Relaxed surfaces of Co2BiSbS2 (P21)

Miller indices refer to the conventional cell with roughly a = 5.9 Å, b = 5.9 Å, c = 5.9 Å, beta = 90.0°. A slab's termination, or an adsorbate's site, needn't be the most stable one. Unless it was free, the lattice is the bulk crystal's, which may come from another functional.

A (001) slab with H added as an adsorbate (4 Bi, 8 Co, 1 H, 8 S and 4 Sb atoms, net moment 0.6 μB), relaxed in r2SCAN+rVV10 with the first 16 atoms held:
25
Lattice="5.8711 0 0 0 5.8722 0 0 0 24.8246" pbc="T T F"
Bi 2.04 0.952 5.9
S 0.729 3.811 6.286
Co 5.714 5.749 6.824
Co 2.709 3.1 7.163
S 3.615 5.186 7.362
Sb 5.057 2.193 7.468
S 2.133 2.085 8.973
Sb 0.698 5.027 8.977
Co 2.958 0.077 9.502
Co 0.081 2.717 9.789
S 5.07 0.638 10.389
Bi 3.642 3.641 10.445
Bi 2.072 0.705 11.879
S 0.645 3.574 11.936
Co 5.633 5.653 12.536
Co 2.757 3.013 12.822
Sb 5.012 2.081 13.333
S 3.586 5.08 13.355
S 2.1 2.193 14.873
Sb 0.624 5.081 14.912
Co 2.919 0.108 15.372
Co 0.014 2.699 15.501
S 4.969 0.783 16.125
Bi 3.644 3.736 16.409
H 2.349 0.355 16.713

A (001) slab with H added as an adsorbate (4 Bi, 8 Co, 1 H, 8 S and 4 Sb atoms, net moment 1 μB), relaxed in r2SCAN+rVV10 with the first 16 atoms held:
25
Lattice="5.8711 0 0 0 5.8722 0 0 0 24.8246" pbc="T T F"
Bi 2.04 0.952 5.9
S 0.729 3.811 6.286
Co 5.714 5.749 6.824
Co 2.709 3.1 7.163
S 3.615 5.186 7.362
Sb 5.057 2.193 7.468
S 2.133 2.085 8.973
Sb 0.698 5.027 8.977
Co 2.958 0.077 9.502
Co 0.081 2.717 9.789
S 5.07 0.638 10.389
Bi 3.642 3.641 10.445
Bi 2.072 0.705 11.879
S 0.645 3.574 11.936
Co 5.633 5.653 12.536
Co 2.757 3.013 12.822
Sb 5.012 2.079 13.329
S 3.58 5.059 13.328
S 2.041 2.209 14.907
Sb 0.591 5.103 14.907
Co 2.882 0.18 15.372
Co 5.837 2.741 15.527
S 4.971 0.825 16.158
Bi 3.587 3.775 16.363
H 3.066 3.099 17.962

A (001) slab with H added as an adsorbate (4 Bi, 8 Co, 1 H, 8 S and 4 Sb atoms, net moment 1 μB), relaxed in r2SCAN+rVV10 with the first 16 atoms held:
25
Lattice="5.8711 0 0 0 5.8722 0 0 0 24.8246" pbc="T T F"
Bi 2.04 0.952 5.9
S 0.729 3.811 6.286
Co 5.714 5.749 6.824
Co 2.709 3.1 7.163
S 3.615 5.186 7.362
Sb 5.057 2.193 7.468
S 2.133 2.085 8.973
Sb 0.698 5.027 8.977
Co 2.958 0.077 9.502
Co 0.081 2.717 9.789
S 5.07 0.638 10.389
Bi 3.642 3.641 10.445
Bi 2.072 0.705 11.879
S 0.645 3.574 11.936
Co 5.633 5.653 12.536
Co 2.757 3.013 12.822
Sb 5.003 2.098 13.31
S 3.585 5.055 13.344
S 2.103 2.16 14.922
Sb 0.655 4.977 14.864
Co 2.928 0.064 15.372
Co 5.838 2.702 15.535
S 4.964 0.76 16.09
Bi 3.553 3.681 16.562
H 5.225 0.435 17.387

A (001) slab with H added as an adsorbate (4 Bi, 8 Co, 1 H, 8 S and 4 Sb atoms), relaxed in r2SCAN+rVV10 with the first 16 atoms held:
25
Lattice="5.8711 0 0 0 5.8722 0 0 0 24.8246" pbc="T T F"
Bi 2.04 0.952 5.9
S 0.729 3.811 6.286
Co 5.714 5.749 6.824
Co 2.709 3.1 7.163
S 3.615 5.186 7.362
Sb 5.057 2.193 7.468
S 2.133 2.085 8.973
Sb 0.698 5.027 8.977
Co 2.958 0.077 9.502
Co 0.081 2.717 9.789
S 5.07 0.638 10.389
Bi 3.642 3.641 10.445
Bi 2.072 0.705 11.879
S 0.645 3.574 11.936
Co 5.633 5.653 12.536
Co 2.757 3.013 12.822
Sb 5.009 2.064 13.293
S 3.576 5.047 13.36
Sb 0.674 5.174 14.883
S 2.092 2.281 14.997
H 4.657 3.576 15.003
Co 2.98 0.192 15.243
Co 5.841 2.838 15.485
S 4.962 0.867 16.082
Bi 3.471 3.923 16.614

A (001) slab with H added as an adsorbate (4 Bi, 8 Co, 1 H, 8 S and 4 Sb atoms, net moment 1 μB), relaxed in r2SCAN+rVV10 with the first 16 atoms held:
25
Lattice="5.8711 0 0 0 5.8722 0 0 0 24.8246" pbc="T T F"
Bi 2.04 0.952 5.9
S 0.729 3.811 6.286
Co 5.714 5.749 6.824
Co 2.709 3.1 7.163
S 3.615 5.186 7.362
Sb 5.057 2.193 7.468
S 2.133 2.085 8.973
Sb 0.698 5.027 8.977
Co 2.958 0.077 9.502
Co 0.081 2.717 9.789
S 5.07 0.638 10.389
Bi 3.642 3.641 10.445
Bi 2.072 0.705 11.879
S 0.645 3.574 11.936
Co 5.633 5.653 12.536
Co 2.757 3.013 12.822
S 3.58 5.053 13.348
Sb 5.013 2.108 13.354
S 2.054 2.189 14.86
Sb 0.644 5.112 14.873
Co 2.95 0.164 15.339
Co 0.023 2.809 15.55
H 2.862 3.053 15.613
S 4.946 0.87 16.134
Bi 4.255 4.216 16.982

A (001) slab (4 Bi, 8 Co, 8 S and 4 Sb atoms), relaxed in HSE06+D4 with the first 16 atoms held:
24
Lattice="5.8711 0 0 0 5.8722 0 0 0 24.8246" pbc="T T F"
Bi 2.04 0.952 5.9
S 0.729 3.811 6.286
Co 5.714 5.749 6.824
Co 2.709 3.1 7.163
S 3.615 5.186 7.362
Sb 5.057 2.193 7.468
S 2.133 2.085 8.973
Sb 0.698 5.027 8.977
Co 2.958 0.077 9.502
Co 0.081 2.717 9.789
S 5.07 0.638 10.389
Bi 3.642 3.641 10.445
Bi 2.072 0.705 11.879
S 0.645 3.574 11.936
Co 5.633 5.653 12.536
Co 2.757 3.013 12.822
Sb 5.027 2.102 13.316
S 3.575 5.045 13.327
Sb 0.651 5.128 14.816
S 2.108 2.258 14.916
Co 2.994 0.156 15.159
Co 5.867 2.806 15.465
S 5.016 0.844 16.005
Bi 3.648 3.857 16.356

A (001) slab with H added as an adsorbate (4 Bi, 8 Co, 1 H, 8 S and 4 Sb atoms, net moment 1 μB), relaxed in HSE06+D4 with the first 16 atoms held:
25
Lattice="5.8711 0 0 0 5.8722 0 0 0 24.8246" pbc="T T F"
Bi 2.04 0.952 5.9
S 0.729 3.811 6.286
Co 5.714 5.749 6.824
Co 2.709 3.1 7.163
S 3.615 5.186 7.362
Sb 5.057 2.193 7.468
S 2.133 2.085 8.973
Sb 0.698 5.027 8.977
Co 2.958 0.077 9.502
Co 0.081 2.717 9.789
S 5.07 0.638 10.389
Bi 3.642 3.641 10.445
Bi 2.072 0.705 11.879
S 0.645 3.574 11.936
Co 5.633 5.653 12.536
Co 2.757 3.013 12.822
Sb 5.012 2.07 13.247
S 3.555 5.102 13.347
S 2.196 2.226 14.902
Sb 0.575 5.135 14.924
Co 2.887 0.077 15.403
Co 0.025 2.656 15.548
S 4.902 0.726 16.198
Bi 3.555 3.775 16.533
H 2.341 0.307 16.745
